Relaxed structures from a DFT study of the aqueous oxidation of the Ge-H bond of GeH(GeH3)2-H (a cluster model of germanium) by H2SO5; 3 further explicit waters, its parts already together, one-step oxidation

They can include metastable forms and fragments. Learned potentials proposed many of the starting structures.

The reactants' complex (3 Ge, 16 H, 8 O and 1 S atoms, singlet), relaxed in B3LYP-D4 in a continuum of water:
28
pbc="F F F"
Ge -1.196 3.253 -0.976
Ge -2.286 1.198 -0.244
Ge -2.257 -0.537 -1.954
H -1.617 0.669 1.05
O 0.917 0.364 2.086
O 1.403 1.548 1.435
S 2.262 1.129 0.068
O 1.303 0.423 -0.78
O 3.353 0.285 0.525
O 2.634 2.444 -0.391
O 0.758 -2.14 -0.346
O 3.022 -2.506 0.767
O -1.148 -2.326 1.351
H -0.156 2.961 -2.074
H -2.251 4.216 -1.561
H -0.49 3.962 0.196
H -3.751 1.502 0.149
H -0.862 -0.659 -2.594
H -2.651 -1.91 -1.371
H -3.265 -0.18 -3.067
H -0.002 0.306 1.748
H 0.881 -1.169 -0.563
H 1.636 -2.406 0.129
H -0.006 -2.207 0.341
H 2.971 -2.78 1.697
H 3.267 -1.554 0.79
H -0.803 -2.383 2.257
H -1.665 -1.503 1.333

The products' complex (3 Ge, 16 H, 8 O and 1 S atoms, singlet), relaxed in B3LYP-D4 in a continuum of water:
28
pbc="F F F"
Ge 3.077 -0.055 0.865
Ge 1.795 -0.753 -1.093
Ge 2.087 -3.029 -1.924
H -1.361 2.48 0.852
O -2.174 2.564 0.222
O -2.122 -1.33 0.369
S -0.682 -1.349 0.629
O -0.309 -0.543 1.798
O -0.115 -2.69 0.675
O -0.05 -0.628 -0.627
O -3.773 0.739 1.039
O -0.217 2.172 1.817
O -1.407 1.405 -1.936
H 2.893 -1.067 2.007
H 2.641 1.347 1.322
H 4.56 -0.018 0.448
H 1.769 0.31 -2.209
H 0.764 -3.508 -2.549
H 2.498 -3.967 -0.778
H 3.192 -3.022 -2.999
H -3.205 -0.052 0.869
H -0.915 0.647 -1.546
H -2.864 1.889 0.583
H -3.919 0.755 1.998
H 0.65 2.447 1.479
H -0.193 1.183 1.82
H -1.869 2.177 -0.678
H -0.752 1.896 -2.455
